Relaxed structures from a DFT study of these cases:
- a 2-atom Mo cluster on θ-TaN(0001), with a full layer of NH in the places of the next N
- a single Mo adatom on θ-TaN(0001), with a full layer of NH in the places of the next N
- a 3-atom Mo cluster on θ-TaN(0001), with a full layer of NH in the places of the next N
- a 4-atom Mo cluster on θ-TaN(0001), with a full layer of NH in the places of the next N
- a 5-atom Mo cluster on θ-TaN(0001), with a full layer of NH in the places of the next N
- a 6-atom Mo cluster on θ-TaN(0001), with a full layer of NH in the places of the next N

They can include metastable forms and reference structures, such as a clean host or a free molecule. Learned potentials proposed many of the starting structures, and made any amorphous part.

A slab (H12Mo5N48Ta48), relaxed in PBEsol with the first 36 atoms held:
113
Lattice="10.1499 0 0 -5.0749 8.79 0 0 0 29.4" pbc="T T F"
Ta 0 0 2
Ta 5.075 0 2
Ta 2.537 1.465 2
Ta 7.612 1.465 2
Ta 0 2.93 2
Ta 5.075 2.93 2
Ta -2.538 4.395 2
Ta 2.537 4.395 2
Ta 0 5.86 2
Ta 5.075 5.86 2
Ta -2.538 7.325 2
Ta 2.537 7.325 2
N 3.383 0 3.44
N 8.458 0 3.44
N 0.846 1.465 3.44
N 5.921 1.465 3.44
N -1.692 2.93 3.44
N 3.383 2.93 3.44
N 0.846 4.395 3.44
N 5.921 4.395 3.44
N -1.692 5.86 3.44
N 3.383 5.86 3.44
N -4.229 7.325 3.44
N 0.846 7.325 3.44
Ta 0 0 4.88
Ta 5.075 0 4.88
Ta 2.537 1.465 4.88
Ta 7.612 1.465 4.88
Ta 0 2.93 4.88
Ta 5.075 2.93 4.88
Ta -2.538 4.395 4.88
Ta 2.537 4.395 4.88
Ta 0 5.86 4.88
Ta 5.075 5.86 4.88
Ta -2.538 7.325 4.88
Ta 2.537 7.325 4.88
N 8.456 0.003 6.314
N 0.842 1.465 6.312
N 5.925 1.464 6.311
N -1.692 2.93 6.315
N 3.385 2.93 6.306
N 0.843 4.395 6.312
N 5.925 4.396 6.311
N -1.694 5.857 6.314
N 3.382 5.863 6.307
N -4.231 7.327 6.31
N 0.845 7.323 6.31
N -1.693 8.787 6.306
Ta 2.537 1.464 7.745
Ta 2.537 4.396 7.745
Ta 10.144 0.001 7.76
Ta 7.615 1.468 7.77
Ta -0.005 2.929 7.761
Ta 5.082 2.931 7.751
Ta -2.534 4.392 7.771
Ta -0.005 5.858 7.759
Ta 5.075 5.862 7.752
Ta -2.54 7.323 7.756
Ta 2.535 7.328 7.757
Ta 0 8.789 7.752
N 3.393 2.932 9.148
N 3.378 0.001 9.151
N 8.45 0.006 9.174
N 0.848 1.463 9.158
N 5.927 1.459 9.162
N -1.685 2.932 9.197
N 0.846 4.394 9.154
N 5.928 4.399 9.163
N -1.701 5.853 9.171
N 3.373 5.86 9.155
N -4.237 7.343 9.167
N 0.839 7.307 9.168
Ta 2.572 1.466 10.585
Ta 0.11 2.923 10.618
Ta 5.071 2.93 10.606
Ta 2.567 4.387 10.588
Ta -0.013 5.862 10.642
Ta 5.058 5.876 10.601
Ta -2.554 7.322 10.614
Ta 2.52 7.333 10.617
Ta -0.012 8.774 10.602
Ta 5.07 8.782 10.642
Ta 7.571 1.473 10.661
Ta 7.576 4.397 10.665
N 5.856 1.431 11.843
N 3.392 2.929 11.84
N 5.852 4.434 11.843
N 3.374 5.871 11.848
N -1.695 8.778 11.849
N 0.911 1.411 11.937
N 0.892 4.44 11.93
N 0.843 7.332 11.857
N 5.918 7.314 11.854
N 8.448 0.027 11.987
N -1.711 5.869 11.97
N 7.878 2.946 12.286
H 1.656 1.265 12.653
H 1.626 4.621 12.659
H -1.874 6.386 12.849
H 3.13 8.291 12.841
H 3.443 0.006 12.87
H 5.857 1.343 12.861
H 3.479 2.946 12.861
H 7.024 2.931 12.863
H 5.837 4.512 12.862
H 3.423 5.845 12.87
H 0.81 7.26 12.878
H 5.906 7.335 12.875
Mo -0.798 1.711 13.013
Mo -0.772 4.212 13.056
Mo 1.008 2.976 14.76
Mo -1.017 2.308 15.349
Mo -0.264 4.714 15.379

A slab (H12Mo5N48Ta48), relaxed in PBEsol with the first 36 atoms held:
113
Lattice="10.1499 0 0 -5.0749 8.79 0 0 0 29.4" pbc="T T F"
Ta 0 0 2
Ta 5.075 0 2
Ta 2.537 1.465 2
Ta 7.612 1.465 2
Ta 0 2.93 2
Ta 5.075 2.93 2
Ta -2.538 4.395 2
Ta 2.537 4.395 2
Ta 0 5.86 2
Ta 5.075 5.86 2
Ta -2.538 7.325 2
Ta 2.537 7.325 2
N 3.383 0 3.44
N 8.458 0 3.44
N 0.846 1.465 3.44
N 5.921 1.465 3.44
N -1.692 2.93 3.44
N 3.383 2.93 3.44
N 0.846 4.395 3.44
N 5.921 4.395 3.44
N -1.692 5.86 3.44
N 3.383 5.86 3.44
N -4.229 7.325 3.44
N 0.846 7.325 3.44
Ta 0 0 4.88
Ta 5.075 0 4.88
Ta 2.537 1.465 4.88
Ta 7.612 1.465 4.88
Ta 0 2.93 4.88
Ta 5.075 2.93 4.88
Ta -2.538 4.395 4.88
Ta 2.537 4.395 4.88
Ta 0 5.86 4.88
Ta 5.075 5.86 4.88
Ta -2.538 7.325 4.88
Ta 2.537 7.325 4.88
N 8.456 0.004 6.314
N 0.844 1.466 6.313
N 5.926 1.464 6.311
N -1.692 2.93 6.317
N 3.385 2.929 6.307
N 0.842 4.394 6.312
N 5.926 4.396 6.311
N -1.694 5.857 6.314
N 3.382 5.863 6.306
N -4.229 7.327 6.31
N 0.844 7.324 6.31
N -1.693 8.788 6.308
Ta 2.539 1.464 7.75
Ta 2.535 4.394 7.744
Ta 5.075 5.862 7.749
Ta 5.075 -0.001 7.752
Ta 10.146 0.001 7.756
Ta 7.616 1.469 7.772
Ta -0.004 2.929 7.761
Ta 5.083 2.931 7.751
Ta -2.534 4.392 7.775
Ta -0.007 5.859 7.758
Ta -2.539 7.324 7.758
Ta 2.534 7.327 7.754
N 3.374 5.862 9.148
N 3.375 0.003 9.158
N 8.452 0.005 9.177
N 0.852 1.459 9.163
N 5.927 1.461 9.162
N -1.677 2.93 9.208
N 3.396 2.929 9.151
N 0.84 4.394 9.154
N 5.928 4.401 9.164
N -1.702 5.856 9.174
N -4.235 7.345 9.164
N 0.839 7.307 9.165
Ta 2.58 1.475 10.61
Ta 0.098 2.901 10.614
Ta 5.071 2.932 10.602
Ta 2.568 4.391 10.578
Ta -0.014 5.863 10.631
Ta 5.057 5.884 10.594
Ta -2.552 7.319 10.622
Ta 2.523 7.334 10.612
Ta -0.012 8.774 10.6
Ta 5.056 8.789 10.618
Ta 7.567 1.479 10.673
Ta 7.567 4.392 10.683
N 5.846 1.43 11.844
N 5.835 4.448 11.842
N 3.376 5.873 11.839
N 0.842 7.326 11.849
N 3.393 2.953 11.864
N 0.929 4.448 11.901
N 5.909 7.332 11.861
N -1.688 8.774 11.861
N 8.443 0.015 11.979
N -1.699 5.852 11.984
N 0.981 1.376 12.058
N 7.832 2.971 12.321
H 1.349 0.471 12.456
H 1.571 4.675 12.707
H 3.17 8.27 12.842
H 3.488 0.012 12.879
H 5.822 1.352 12.863
H 6.985 2.961 12.903
H 3.624 3.052 12.86
H 5.818 4.525 12.861
H 3.412 5.825 12.861
H -1.863 6.373 12.859
H 0.814 7.268 12.871
H 5.837 7.266 12.88
Mo -0.83 1.722 13.011
Mo -0.714 4.173 13.041
Mo 1.272 2.454 13.975
Mo 0.366 4.604 15.174
Mo -0.437 2.591 15.473

A slab (H12Mo5N48Ta48, net moment 5.8 μB), relaxed in r2SCAN+rVV10 with the first 36 atoms held:
113
Lattice="10.1499 0 0 -5.0749 8.79 0 0 0 29.4" pbc="T T F"
Ta 0 0 2
Ta 5.075 0 2
Ta 2.537 1.465 2
Ta 7.612 1.465 2
Ta 0 2.93 2
Ta 5.075 2.93 2
Ta -2.538 4.395 2
Ta 2.537 4.395 2
Ta 0 5.86 2
Ta 5.075 5.86 2
Ta -2.538 7.325 2
Ta 2.537 7.325 2
N 3.383 0 3.44
N 8.458 0 3.44
N 0.846 1.465 3.44
N 5.921 1.465 3.44
N -1.692 2.93 3.44
N 3.383 2.93 3.44
N 0.846 4.395 3.44
N 5.921 4.395 3.44
N -1.692 5.86 3.44
N 3.383 5.86 3.44
N -4.229 7.325 3.44
N 0.846 7.325 3.44
Ta 0 0 4.88
Ta 5.075 0 4.88
Ta 2.537 1.465 4.88
Ta 7.612 1.465 4.88
Ta 0 2.93 4.88
Ta 5.075 2.93 4.88
Ta -2.538 4.395 4.88
Ta 2.537 4.395 4.88
Ta 0 5.86 4.88
Ta 5.075 5.86 4.88
Ta -2.538 7.325 4.88
Ta 2.537 7.325 4.88
N 8.458 -0.001 6.316
N 0.845 1.464 6.317
N 5.92 1.465 6.314
N -1.693 2.932 6.317
N 3.383 2.929 6.315
N 0.845 4.395 6.314
N 5.921 4.396 6.318
N -1.693 5.86 6.318
N 3.384 5.862 6.317
N -4.229 7.324 6.317
N 0.847 7.325 6.317
N -1.692 8.789 6.317
Ta 0 0 7.769
Ta 2.534 1.46 7.769
Ta 7.612 1.466 7.766
Ta -0.004 2.93 7.766
Ta 5.073 2.931 7.764
Ta -2.54 4.398 7.777
Ta 2.538 4.395 7.761
Ta 0 5.861 7.764
Ta 5.078 5.863 7.772
Ta -2.537 7.324 7.772
Ta 2.543 7.326 7.772
Ta -0.001 8.789 7.765
N 8.46 0 9.185
N 0.84 1.457 9.185
N 5.916 1.467 9.176
N 3.377 2.921 9.178
N 8.443 2.94 9.186
N 0.849 4.4 9.171
N 5.911 4.402 9.193
N -1.695 5.863 9.194
N 3.4 5.86 9.188
N -4.222 7.326 9.194
N 0.859 7.327 9.187
N -1.695 8.783 9.187
Ta -0.015 0.027 10.648
Ta 5.085 0.002 10.63
Ta 7.61 1.48 10.626
Ta -0.007 2.937 10.633
Ta 5.063 2.922 10.629
Ta 2.527 4.385 10.613
Ta 0.022 5.871 10.628
Ta -2.504 7.311 10.65
Ta 2.538 1.473 10.651
Ta 7.601 4.382 10.683
Ta 5.065 5.833 10.651
Ta 2.531 7.32 10.67
N 0.844 1.496 11.904
N 5.921 1.463 11.891
N 3.376 2.944 11.884
N 8.466 2.912 11.887
N 0.846 4.389 11.887
N 0.834 7.333 11.891
N 3.353 0.044 12.03
N -1.712 5.802 12.05
N 3.407 5.885 12.029
N -4.179 7.438 11.978
N 3.377 8.756 11.995
N 5.946 4.42 12.075
H 3.037 5.012 12.489
H -0.816 5.426 12.451
H 5.641 6.598 12.53
H 4.204 0.049 12.623
H 5.552 3.575 12.555
H 7.876 0.511 12.66
H 5.922 1.464 12.907
H 0.815 1.698 12.901
H 3.342 2.867 12.896
H 8.459 2.912 12.902
H 0.904 4.321 12.899
H 0.867 7.326 12.906
Mo -2.973 8.141 13.565
Mo 4.598 8.266 13.707
Mo 5.905 5.186 14.143
Mo -2.171 6.202 14.091
Mo 3.794 6.34 14.08

A slab (H12Mo5N48Ta48, net moment 1.5 μB), relaxed in RPBE with the first 36 atoms held:
113
Lattice="10.1499 0 0 -5.0749 8.79 0 0 0 29.4" pbc="T T F"
Ta 0 0 2
Ta 5.075 0 2
Ta 2.537 1.465 2
Ta 7.612 1.465 2
Ta 0 2.93 2
Ta 5.075 2.93 2
Ta -2.538 4.395 2
Ta 2.537 4.395 2
Ta 0 5.86 2
Ta 5.075 5.86 2
Ta -2.538 7.325 2
Ta 2.537 7.325 2
N 3.383 0 3.44
N 8.458 0 3.44
N 0.846 1.465 3.44
N 5.921 1.465 3.44
N -1.692 2.93 3.44
N 3.383 2.93 3.44
N 0.846 4.395 3.44
N 5.921 4.395 3.44
N -1.692 5.86 3.44
N 3.383 5.86 3.44
N -4.229 7.325 3.44
N 0.846 7.325 3.44
Ta 0 0 4.88
Ta 5.075 0 4.88
Ta 2.537 1.465 4.88
Ta 7.612 1.465 4.88
Ta 0 2.93 4.88
Ta 5.075 2.93 4.88
Ta -2.538 4.395 4.88
Ta 2.537 4.395 4.88
Ta 0 5.86 4.88
Ta 5.075 5.86 4.88
Ta -2.538 7.325 4.88
Ta 2.537 7.325 4.88
N 0.845 1.464 6.338
N 5.92 1.464 6.336
N -1.694 2.932 6.338
N 3.383 2.929 6.336
N 0.845 4.396 6.335
N 5.921 4.397 6.34
N -1.693 5.86 6.34
N 3.385 5.862 6.339
N -4.228 7.324 6.339
N 0.847 7.325 6.339
N -1.692 8.789 6.339
N 3.384 8.789 6.338
Ta 2.534 1.46 7.812
Ta 7.612 1.466 7.809
Ta -0.004 2.931 7.808
Ta 5.073 2.931 7.806
Ta -2.541 4.399 7.821
Ta 2.539 4.395 7.805
Ta 0 5.861 7.808
Ta 5.078 5.863 7.817
Ta -2.538 7.324 7.819
Ta 2.544 7.326 7.817
Ta -5.074 8.789 7.813
Ta -0.001 8.788 7.809
N 0.84 1.456 9.25
N 5.915 1.466 9.24
N 3.377 2.922 9.243
N 0.851 4.401 9.235
N 8.461 0 9.252
N 8.442 2.942 9.252
N 5.911 4.403 9.259
N -1.697 5.867 9.263
N 3.399 5.861 9.255
N -4.221 7.326 9.264
N 0.862 7.327 9.255
N -1.694 8.78 9.255
Ta -0.011 0.025 10.735
Ta 5.085 0 10.72
Ta 2.539 1.469 10.736
Ta 7.612 1.479 10.709
Ta -0.008 2.938 10.715
Ta 5.065 2.918 10.713
Ta 2.531 4.384 10.701
Ta 5.062 5.832 10.742
Ta 0.019 5.868 10.712
Ta 7.599 4.383 10.778
Ta -2.505 7.318 10.752
Ta 2.535 7.318 10.764
N 0.843 1.506 12.004
N 5.924 1.46 11.999
N -1.68 2.909 11.993
N 3.376 2.94 11.992
N 0.847 4.386 11.992
N 0.833 7.329 12
N -4.198 7.434 12.136
N 3.38 8.759 12.115
N 3.342 0.05 12.168
N 5.946 4.43 12.208
N -1.724 5.803 12.171
N 3.421 5.89 12.17
H 5.413 3.625 12.636
H 3.005 5.02 12.607
H -0.782 5.521 12.566
H 5.729 6.515 12.639
H 4.222 0.053 12.728
H 7.863 0.526 12.759
H 5.918 1.482 13.019
H 0.825 1.677 13.014
H -1.682 2.915 13.012
H 3.326 2.858 13.007
H 0.89 4.314 13.008
H 0.878 7.316 13.019
Mo -2.961 8.124 13.737
Mo 4.679 8.245 13.785
Mo -2.191 6.129 14.262
Mo 3.861 6.315 14.261
Mo 5.933 5.113 14.351

A slab (H12Mo5N48Ta48, net moment 3.9 μB), relaxed in r2SCAN+rVV10 with the first 36 atoms held:
113
Lattice="10.1499 0 0 -5.0749 8.79 0 0 0 29.4" pbc="T T F"
Ta 0 0 2
Ta 5.075 0 2
Ta 2.537 1.465 2
Ta 7.612 1.465 2
Ta 0 2.93 2
Ta 5.075 2.93 2
Ta -2.538 4.395 2
Ta 2.537 4.395 2
Ta 0 5.86 2
Ta 5.075 5.86 2
Ta -2.538 7.325 2
Ta 2.537 7.325 2
N 3.383 0 3.44
N 8.458 0 3.44
N 0.846 1.465 3.44
N 5.921 1.465 3.44
N -1.692 2.93 3.44
N 3.383 2.93 3.44
N 0.846 4.395 3.44
N 5.921 4.395 3.44
N -1.692 5.86 3.44
N 3.383 5.86 3.44
N -4.229 7.325 3.44
N 0.846 7.325 3.44
Ta 0 0 4.88
Ta 5.075 0 4.88
Ta 2.537 1.465 4.88
Ta 7.612 1.465 4.88
Ta 0 2.93 4.88
Ta 5.075 2.93 4.88
Ta -2.538 4.395 4.88
Ta 2.537 4.395 4.88
Ta 0 5.86 4.88
Ta 5.075 5.86 4.88
Ta -2.538 7.325 4.88
Ta 2.537 7.325 4.88
N 8.456 0.004 6.32
N 0.844 1.466 6.319
N 5.925 1.464 6.317
N -1.691 2.93 6.324
N 3.384 2.929 6.313
N 0.842 4.394 6.318
N 5.926 4.396 6.317
N -1.694 5.857 6.32
N 3.382 5.863 6.312
N -4.229 7.327 6.315
N 0.844 7.324 6.316
N -1.693 8.788 6.314
Ta 5.075 -0.001 7.763
Ta 10.146 0.002 7.768
Ta 2.539 1.464 7.762
Ta 7.616 1.469 7.784
Ta -0.005 2.929 7.774
Ta 5.082 2.93 7.762
Ta -2.534 4.392 7.786
Ta 2.535 4.395 7.755
Ta -0.007 5.859 7.77
Ta 5.076 5.862 7.76
Ta -2.539 7.323 7.769
Ta 2.534 7.327 7.766
N 3.374 0.002 9.174
N 8.453 0.007 9.196
N 0.85 1.461 9.183
N 5.927 1.462 9.178
N -1.678 2.929 9.228
N 3.394 2.93 9.169
N 0.839 4.393 9.175
N 5.927 4.399 9.179
N -1.7 5.854 9.192
N 3.373 5.862 9.164
N -4.234 7.344 9.179
N 0.84 7.308 9.181
Ta 2.579 1.472 10.634
Ta 0.099 2.904 10.642
Ta 5.068 2.931 10.624
Ta 2.568 4.391 10.602
Ta 5.057 5.882 10.615
Ta -2.551 7.316 10.643
Ta 2.525 7.336 10.635
Ta -0.013 8.774 10.623
Ta 5.06 8.784 10.644
Ta 7.563 1.478 10.698
Ta 7.563 4.391 10.707
Ta -0.012 5.867 10.654
N 5.841 1.43 11.871
N 3.39 2.952 11.893
N 5.831 4.446 11.867
N 0.921 4.455 11.944
N 3.377 5.875 11.866
N 0.844 7.328 11.876
N 5.911 7.324 11.885
N -1.686 8.771 11.886
N 8.447 0.022 12.016
N -1.697 5.844 12.019
N 0.984 1.366 12.098
N 7.84 2.973 12.358
H 1.359 0.509 12.539
H 1.607 4.696 12.681
H 3.493 0.005 12.895
H 5.809 1.352 12.88
H 3.645 3.047 12.874
H 7.009 2.962 12.943
H 5.809 4.525 12.877
H 3.435 5.836 12.879
H -1.873 6.382 12.87
H 0.817 7.294 12.889
H 5.847 7.258 12.895
H 3.173 8.276 12.865
Mo -0.816 1.732 13.067
Mo -0.71 4.172 13.104
Mo 1.283 2.459 14.044
Mo 0.353 4.601 15.26
Mo -0.432 2.585 15.545

A slab (H12Mo5N48Ta48), relaxed in RPBE with the first 36 atoms held:
113
Lattice="10.1499 0 0 -5.0749 8.79 0 0 0 29.4" pbc="T T F"
Ta 0 0 2
Ta 5.075 0 2
Ta 2.537 1.465 2
Ta 7.612 1.465 2
Ta 0 2.93 2
Ta 5.075 2.93 2
Ta -2.538 4.395 2
Ta 2.537 4.395 2
Ta 0 5.86 2
Ta 5.075 5.86 2
Ta -2.538 7.325 2
Ta 2.537 7.325 2
N 3.383 0 3.44
N 8.458 0 3.44
N 0.846 1.465 3.44
N 5.921 1.465 3.44
N -1.692 2.93 3.44
N 3.383 2.93 3.44
N 0.846 4.395 3.44
N 5.921 4.395 3.44
N -1.692 5.86 3.44
N 3.383 5.86 3.44
N -4.229 7.325 3.44
N 0.846 7.325 3.44
Ta 0 0 4.88
Ta 5.075 0 4.88
Ta 2.537 1.465 4.88
Ta 7.612 1.465 4.88
Ta 0 2.93 4.88
Ta 5.075 2.93 4.88
Ta -2.538 4.395 4.88
Ta 2.537 4.395 4.88
Ta 0 5.86 4.88
Ta 5.075 5.86 4.88
Ta -2.538 7.325 4.88
Ta 2.537 7.325 4.88
N 8.457 0.004 6.341
N 0.843 1.466 6.34
N 5.925 1.465 6.338
N -1.691 2.93 6.344
N 3.384 2.929 6.334
N 0.842 4.394 6.339
N 5.926 4.396 6.338
N -1.694 5.857 6.341
N 3.382 5.862 6.332
N -4.229 7.328 6.337
N 0.844 7.323 6.337
N -1.693 8.789 6.334
Ta 5.075 -0.001 7.806
Ta 10.147 0.003 7.814
Ta 2.538 1.464 7.806
Ta 7.616 1.469 7.828
Ta -0.005 2.929 7.819
Ta 5.082 2.931 7.805
Ta -2.534 4.393 7.83
Ta 2.534 4.395 7.798
Ta -0.006 5.858 7.815
Ta 5.076 5.862 7.803
Ta -2.539 7.324 7.813
Ta 2.535 7.327 7.809
N 3.373 0.002 9.238
N 0.848 1.465 9.248
N 5.928 1.462 9.242
N 3.391 2.929 9.231
N 0.837 4.39 9.241
N 5.929 4.401 9.242
N 3.374 5.863 9.225
N -4.233 7.346 9.244
N 0.84 7.305 9.246
N 8.455 0.009 9.263
N -1.678 2.929 9.29
N -1.699 5.854 9.258
Ta 10.137 0.003 10.743
Ta 2.57 1.474 10.724
Ta 0.092 2.9 10.743
Ta 5.069 2.934 10.705
Ta 2.562 4.393 10.682
Ta 5.058 5.884 10.694
Ta -2.55 7.317 10.728
Ta 2.524 7.336 10.716
Ta -0.013 8.773 10.703
Ta 7.57 1.483 10.79
Ta 7.572 4.389 10.798
Ta -0.01 5.858 10.751
N 5.839 1.429 11.973
N 3.403 2.955 11.974
N 5.829 4.451 11.967
N 3.377 5.874 11.965
N 0.844 7.33 11.98
N 5.91 7.321 11.994
N -1.681 8.773 11.988
N 8.441 0.009 12.131
N 0.92 4.438 12.072
N -1.696 5.843 12.139
N 1.007 1.385 12.289
N 7.828 2.984 12.49
H 1.361 0.473 12.637
H 1.616 4.602 12.823
H 3.495 0.009 13.003
H 5.799 1.358 12.988
H 3.523 3.015 12.987
H 5.789 4.524 12.982
H 3.429 5.839 12.983
H -1.878 6.383 12.991
H 5.843 7.236 13.008
H 0.824 7.302 12.998
H 3.168 8.262 12.984
H 6.989 2.978 13.073
Mo -0.84 1.713 13.201
Mo -0.713 4.166 13.264
Mo 1.184 2.373 14.41
Mo 0.238 4.569 15.511
Mo -0.677 2.567 15.732

A slab (H12Mo6N48Ta48), relaxed in PBEsol with the first 36 atoms held:
114
Lattice="10.1499 0 0 -5.0749 8.79 0 0 0 29.4" pbc="T T F"
Ta 0 0 2
Ta 5.075 0 2
Ta 2.537 1.465 2
Ta 7.612 1.465 2
Ta 0 2.93 2
Ta 5.075 2.93 2
Ta -2.538 4.395 2
Ta 2.537 4.395 2
Ta 0 5.86 2
Ta 5.075 5.86 2
Ta -2.538 7.325 2
Ta 2.537 7.325 2
N 3.383 0 3.44
N 8.458 0 3.44
N 0.846 1.465 3.44
N 5.921 1.465 3.44
N -1.692 2.93 3.44
N 3.383 2.93 3.44
N 0.846 4.395 3.44
N 5.921 4.395 3.44
N -1.692 5.86 3.44
N 3.383 5.86 3.44
N -4.229 7.325 3.44
N 0.846 7.325 3.44
Ta 0 0 4.88
Ta 5.075 0 4.88
Ta 2.537 1.465 4.88
Ta 7.612 1.465 4.88
Ta 0 2.93 4.88
Ta 5.075 2.93 4.88
Ta -2.538 4.395 4.88
Ta 2.537 4.395 4.88
Ta 0 5.86 4.88
Ta 5.075 5.86 4.88
Ta -2.538 7.325 4.88
Ta 2.537 7.325 4.88
N 3.382 -0.001 6.31
N 8.457 0.001 6.31
N 0.845 1.463 6.309
N 5.917 1.468 6.316
N 3.388 2.93 6.314
N 8.456 2.931 6.312
N 0.848 4.395 6.309
N 5.92 4.395 6.318
N -1.694 5.859 6.312
N 3.388 5.86 6.314
N 0.845 7.327 6.309
N 5.917 7.321 6.316
Ta 0.001 2.929 7.744
Ta 0.001 5.861 7.744
Ta 5.071 0.003 7.757
Ta 2.538 1.467 7.752
Ta 7.607 1.464 7.754
Ta 5.079 2.936 7.775
Ta 2.545 4.395 7.753
Ta 7.609 4.395 7.755
Ta 5.079 5.855 7.775
Ta -2.543 7.326 7.754
Ta 2.537 7.324 7.752
Ta 5.071 8.787 7.757
N 8.448 0.013 9.167
N 0.837 1.468 9.157
N 5.909 1.471 9.176
N 3.39 2.934 9.173
N 8.462 2.921 9.154
N 0.857 4.395 9.152
N 5.939 4.395 9.21
N -1.688 5.869 9.154
N 3.39 5.856 9.173
N 0.837 7.322 9.157
N 5.909 7.319 9.176
N -1.702 8.777 9.167
Ta 5.058 0.01 10.619
Ta 2.522 1.452 10.602
Ta 7.59 1.454 10.618
Ta 0.048 2.931 10.594
Ta -2.428 4.395 10.586
Ta 2.524 4.395 10.615
Ta 0.048 5.859 10.594
Ta -2.56 7.335 10.618
Ta 2.522 7.338 10.602
Ta 5.058 8.78 10.619
Ta 5.034 2.942 10.69
Ta 5.034 5.848 10.69
N 3.371 0.002 11.85
N 3.371 8.788 11.85
N 0.832 1.445 11.863
N -1.604 2.832 11.944
N 3.306 2.889 11.859
N 3.306 5.901 11.859
N -1.604 5.959 11.944
N 0.833 7.345 11.863
N 5.907 1.477 11.982
N 0.795 4.395 11.992
N 5.906 7.313 11.982
N 5.32 4.395 12.343
H -0.904 2.253 12.491
H -0.909 6.539 12.496
H 1.537 4.395 12.717
H 8.394 0.028 12.871
H 5.726 0.968 12.862
H 0.949 1.498 12.881
H 3.315 2.79 12.877
H 4.474 4.396 12.927
H 3.315 6 12.877
H 0.948 7.291 12.88
H -4.424 7.82 12.863
H -1.756 8.762 12.871
Mo 6.865 3.161 13.037
Mo 6.864 5.628 13.037
Mo -0.921 4.396 13.473
Mo 8.283 3.035 15.202
Mo -1.862 5.748 15.204
Mo 6.463 4.394 15.431

A slab (H12Mo6N48Ta48), relaxed in PBEsol with the first 36 atoms held:
114
Lattice="10.1499 0 0 -5.0749 8.79 0 0 0 29.4" pbc="T T F"
Ta 0 0 2
Ta 5.075 0 2
Ta 2.537 1.465 2
Ta 7.612 1.465 2
Ta 0 2.93 2
Ta 5.075 2.93 2
Ta -2.538 4.395 2
Ta 2.537 4.395 2
Ta 0 5.86 2
Ta 5.075 5.86 2
Ta -2.538 7.325 2
Ta 2.537 7.325 2
N 3.383 0 3.44
N 8.458 0 3.44
N 0.846 1.465 3.44
N 5.921 1.465 3.44
N -1.692 2.93 3.44
N 3.383 2.93 3.44
N 0.846 4.395 3.44
N 5.921 4.395 3.44
N -1.692 5.86 3.44
N 3.383 5.86 3.44
N -4.229 7.325 3.44
N 0.846 7.325 3.44
Ta 0 0 4.88
Ta 5.075 0 4.88
Ta 2.537 1.465 4.88
Ta 7.612 1.465 4.88
Ta 0 2.93 4.88
Ta 5.075 2.93 4.88
Ta -2.538 4.395 4.88
Ta 2.537 4.395 4.88
Ta 0 5.86 4.88
Ta 5.075 5.86 4.88
Ta -2.538 7.325 4.88
Ta 2.537 7.325 4.88
N 3.382 -0.001 6.312
N 8.458 0.001 6.313
N 0.845 1.464 6.311
N 5.921 1.465 6.311
N 3.385 2.928 6.308
N 8.456 2.931 6.313
N 0.844 4.394 6.307
N 5.923 4.395 6.314
N -1.695 5.859 6.312
N 3.386 5.862 6.308
N -4.23 7.325 6.311
N 0.846 7.327 6.31
Ta 2.538 4.395 7.737
Ta -0.001 5.862 7.745
Ta 5.072 0 7.76
Ta 10.147 0 7.76
Ta 2.537 1.464 7.758
Ta 7.611 1.467 7.764
Ta -0.003 2.93 7.752
Ta 5.077 2.928 7.757
Ta -2.537 4.395 7.766
Ta 5.079 5.86 7.755
Ta -2.539 7.323 7.761
Ta 2.539 7.326 7.755
N 0.84 4.397 9.127
N 8.446 0 9.176
N 0.836 1.471 9.171
N 5.92 1.454 9.175
N -1.696 2.936 9.173
N 3.387 2.929 9.156
N 5.931 4.397 9.183
N -1.693 5.856 9.168
N 3.393 5.859 9.155
N -4.23 7.328 9.175
N 0.841 7.318 9.156
N -1.699 8.786 9.175
Ta 10.138 0.006 10.625
Ta 2.529 1.468 10.625
Ta 7.597 1.458 10.632
Ta 0.001 2.906 10.614
Ta 5.077 2.929 10.619
Ta 2.573 4.388 10.573
Ta 5.085 5.848 10.638
Ta 0.003 5.881 10.594
Ta -2.559 7.336 10.62
Ta 2.539 7.323 10.637
Ta -0.008 8.789 10.639
Ta 7.59 4.393 10.659
N 0.965 4.4 11.807
N 3.361 0.002 11.868
N 8.465 0.02 11.869
N 0.855 1.453 11.854
N 5.916 1.477 11.871
N 3.374 2.942 11.901
N 5.898 4.369 11.922
N 3.375 5.862 11.92
N 0.855 7.333 11.851
N 5.892 7.341 11.934
N -1.645 2.95 12.023
N -1.676 5.87 11.96
H 8.189 2.25 12.722
H -1.936 6.566 12.689
H 3.365 0.07 12.887
H 0.84 1.545 12.874
H 5.893 1.453 12.892
H 3.64 2.797 12.895
H 6.015 4.1 12.92
Mo -0.563 4.475 12.947
H -4.136 7.725 12.887
H 3.401 8.712 12.894
Mo 2.347 4.656 13.405
Mo 4.643 5.894 13.478
Mo 1.199 7.002 13.732
H -1.244 4.375 14.729
H 2.294 8.035 14.787
Mo 0.464 5.106 15.03
Mo 3.181 6.314 15.063
H 0.119 6.993 15.207
